Relaxed crystal structures

KAsSe2 (Ama2), relaxed in r2SCAN:
{"group": "Ama2", "cell": {"a": 6.836, "b": 12.571, "c": 6.503}, "sites": [["K", "4b", 0.25, 0.2377, 0], ["As", "4b", 0.25, 0.0128, 0.3998], ["Se", "4a", 0, 0, 0.1328], ["Se", "4b", 0.25, 0.1896, 0.4975]]}

K2BaCdAs2 (Pmc21), relaxed in r2SCAN:
{"group": "Pmc2_1", "cell": {"a": 4.792, "b": 9.434, "c": 8.171}, "sites": [["K", "2b", 0.5, 0.3361, 0.05], ["K", "2a", 0, 0.4218, 0.72], ["Ba", "2b", 0.5, 0.056, 0.696], ["Cd", "2a", 0, 0.1812, 0.3558], ["As", "2a", 0, 0.1088, -0.0082], ["As", "2b", 0.5, 0.322, 0.44]]}

K3InBiAs (Pmc21), relaxed in r2SCAN:
{"group": "Pmc2_1", "cell": {"a": 5.097, "b": 9.701, "c": 8.13}, "sites": [["K", "2b", 0.5, 0.3089, 0.02], ["K", "2a", 0, 0.4142, 0.7257], ["K", "2b", 0.5, 0.0514, 0.7052], ["In", "2a", 0, 0.1493, 0.3479], ["As", "2a", 0, 0.1037, 0.0041], ["Bi", "2b", 0.5, 0.3248, 0.4346]]}

K3AlBiAs (Pmc21), relaxed in r2SCAN:
{"group": "Pmc2_1", "cell": {"a": 5.011, "b": 9.532, "c": 7.864}, "sites": [["K", "2b", 0.5, 0.3082, 0.02], ["K", "2a", 0, 0.4281, 0.7293], ["K", "2b", 0.5, 0.0537, 0.7336], ["Al", "2a", 0, 0.1379, 0.3661], ["As", "2a", 0, 0.093, 0.0358], ["Bi", "2b", 0.5, 0.3126, 0.4436]]}

K3InSbAs (Pmc21), relaxed in r2SCAN:
{"group": "Pmc2_1", "cell": {"a": 5.002, "b": 9.59, "c": 8.119}, "sites": [["K", "2b", 0.5, 0.3132, 0.022], ["K", "2a", 0, 0.4188, 0.7214], ["K", "2b", 0.5, 0.0553, 0.7075], ["In", "2a", 0, 0.152, 0.3493], ["As", "2a", 0, 0.104, 0.0052], ["Sb", "2b", 0.5, 0.3231, 0.4321]]}

K3CdAsTe (Pmc21), relaxed in r2SCAN:
{"group": "Pmc2_1", "cell": {"a": 4.655, "b": 9.347, "c": 9.481}, "sites": [["K", "2b", 0.5, 0.3186, 0.04], ["K", "2a", 0, 0.4169, 0.7035], ["K", "2b", 0.5, 0.052, 0.6351], ["Cd", "2a", 0, 0.2123, 0.3732], ["Te", "2a", 0, 0.0986, -0.0992], ["As", "2b", 0.5, 0.353, 0.3952]]}

K3CdAsSe (Pmc21), relaxed in r2SCAN:
{"group": "Pmc2_1", "cell": {"a": 4.574, "b": 9.038, "c": 9.11}, "sites": [["K", "2b", 0.5, 0.3118, 0.05], ["K", "2a", 0, 0.4147, 0.7255], ["K", "2b", 0.5, 0.0414, 0.6693], ["Cd", "2a", 0, 0.1955, 0.3962], ["Se", "2a", 0, 0.1022, -0.0749], ["As", "2b", 0.5, 0.3443, 0.4169]]}

KSnAs (Pmn21), relaxed in r2SCAN:
{"group": "Pmn2_1", "cell": {"a": 4.122, "b": 6.826, "c": 6.864}, "sites": [["Sn", "2a", 0, 0.1166, 0], ["As", "2a", 0, 0.1233, 0.4006], ["K", "2a", 0, 0.6066, 0.1826]]}

CsKSn2As2 (Pm), relaxed in r2SCAN:
{"group": "Pm", "cell": {"a": 7.346, "b": 4.171, "c": 6.947, "beta": 86.89}, "sites": [["Sn", "1a", 0.11, 0, 0.005], ["As", "1a", 0.0867, 0, 0.6149], ["K", "1a", 0.6328, 0, 0.8609], ["Sn", "1b", 0.8703, 0.5, 0.5205], ["As", "1b", 0.8889, 0.5, 0.1247], ["Cs", "1b", 0.3911, 0.5, 0.3388]]}

CsSnAs (Pmn21), relaxed in r2SCAN:
{"group": "Pmn2_1", "cell": {"a": 4.213, "b": 7.533, "c": 6.984}, "sites": [["Cs", "2a", 0, 0.1044, 0], ["Sn", "2a", 0, 0.6065, 0.1734], ["As", "2a", 0, 0.6039, 0.7805]]}

K2Sn2SbAs (Pmc21), relaxed in r2SCAN:
{"group": "Pmc2_1", "cell": {"a": 4.278, "b": 7.43, "c": 12.911}, "sites": [["K", "2a", 0, 0.3433, 0.5], ["K", "2b", 0.5, 0.8273, 0.4982], ["Sn", "2a", 0, 0.0174, 0.292], ["Sn", "2b", 0.5, 0.4828, 0.2847], ["As", "2a", 0, 0.3309, 0.1815], ["Sb", "2b", 0.5, 0.835, 0.1845]]}

K2Sn2BiAs (Pmc21), relaxed in HSE06:
{"group": "Pmc2_1", "cell": {"a": 4.307, "b": 7.506, "c": 13.077}, "sites": [["K", "2a", 0, 0.3483, 0.5], ["K", "2b", 0.5, 0.8266, 0.498], ["Sn", "2a", 0, 0.0235, 0.2955], ["Sn", "2b", 0.5, 0.4774, 0.2856], ["As", "2a", 0, 0.3296, 0.1841], ["Bi", "2b", 0.5, 0.8357, 0.1857]]}

K3Sn3BiAs2 (Cmc21), relaxed in r2SCAN:
{"group": "Cmc2_1", "cell": {"a": 4.265, "b": 22.222, "c": 12.877}, "sites": [["K", "4a", 0, 0.1194, 0.4957], ["K", "4a", 0, 0.7767, 0.5113], ["K", "4a", 0, 0.4408, 0.5], ["Sn", "4a", 0, 0.0086, 0.2971], ["Sn", "4a", 0, 0.6668, 0.2821], ["Sn", "4a", 0, 0.3234, 0.2928], ["As", "4a", 0, 0.1122, 0.1829], ["As", "4a", 0, 0.7759, 0.1854], ["Bi", "4a", 0, 0.4434, 0.1861]]}

K2Sn2BiAs (Pmn21), relaxed in HSE06:
{"group": "Pmn2_1", "cell": {"a": 4.298, "b": 7.498, "c": 13.128}, "sites": [["K", "2a", 0, 0.0703, 0.52], ["K", "2a", 0, 0.4053, -0.002], ["Sn", "2a", 0, 0.7749, 0.2994], ["Sn", "2a", 0, 0.7743, 0.8013], ["As", "2a", 0, 0.088, 0.1957], ["Bi", "2a", 0, 0.4223, 0.6938]]}

K2Sn2BiAs (Pmn21), relaxed in r2SCAN:
{"group": "Pmn2_1", "cell": {"a": 4.321, "b": 7.534, "c": 12.946}, "sites": [["K", "2a", 0, 0.07, 0.52], ["K", "2a", 0, 0.4043, -0.0016], ["Sn", "2a", 0, 0.7746, 0.2998], ["Sn", "2a", 0, 0.7734, 0.8022], ["As", "2a", 0, 0.0882, 0.1952], ["Bi", "2a", 0, 0.4221, 0.6924]]}

K2Sn2BiAs (Pca21), relaxed in r2SCAN:
{"group": "Pca2_1", "cell": {"a": 7.466, "b": 8.681, "c": 12.98}, "sites": [["K", "4a", 0.0918, 0.8885, 0.518], ["K", "4a", 0.0751, 0.3625, 0.5012], ["Sn", "4a", 0.7667, 0.8957, 0.2981], ["Sn", "4a", 0.7305, 0.3519, 0.3049], ["As", "4a", 0.0831, 0.8796, 0.193], ["Bi", "4a", 0.0828, 0.3731, 0.1958]]}

K2Sn2BiAs (P21), relaxed in r2SCAN:
{"group": "P2_1", "cell": {"a": 8.653, "b": 7.159, "c": 6.914, "beta": 90.4}, "sites": [["K", "2a", 0.8868, 0.1844, 0.6017], ["K", "2a", 0.3598, 0.183, 0.622], ["Sn", "2a", 0.8926, 0.0084, 0.1222], ["Sn", "2a", 0.3582, 0.9719, 0.1252], ["As", "2a", 0.8797, 0.3939, 0.1202], ["Bi", "2a", 0.3727, 0.3914, 0.1323]]}
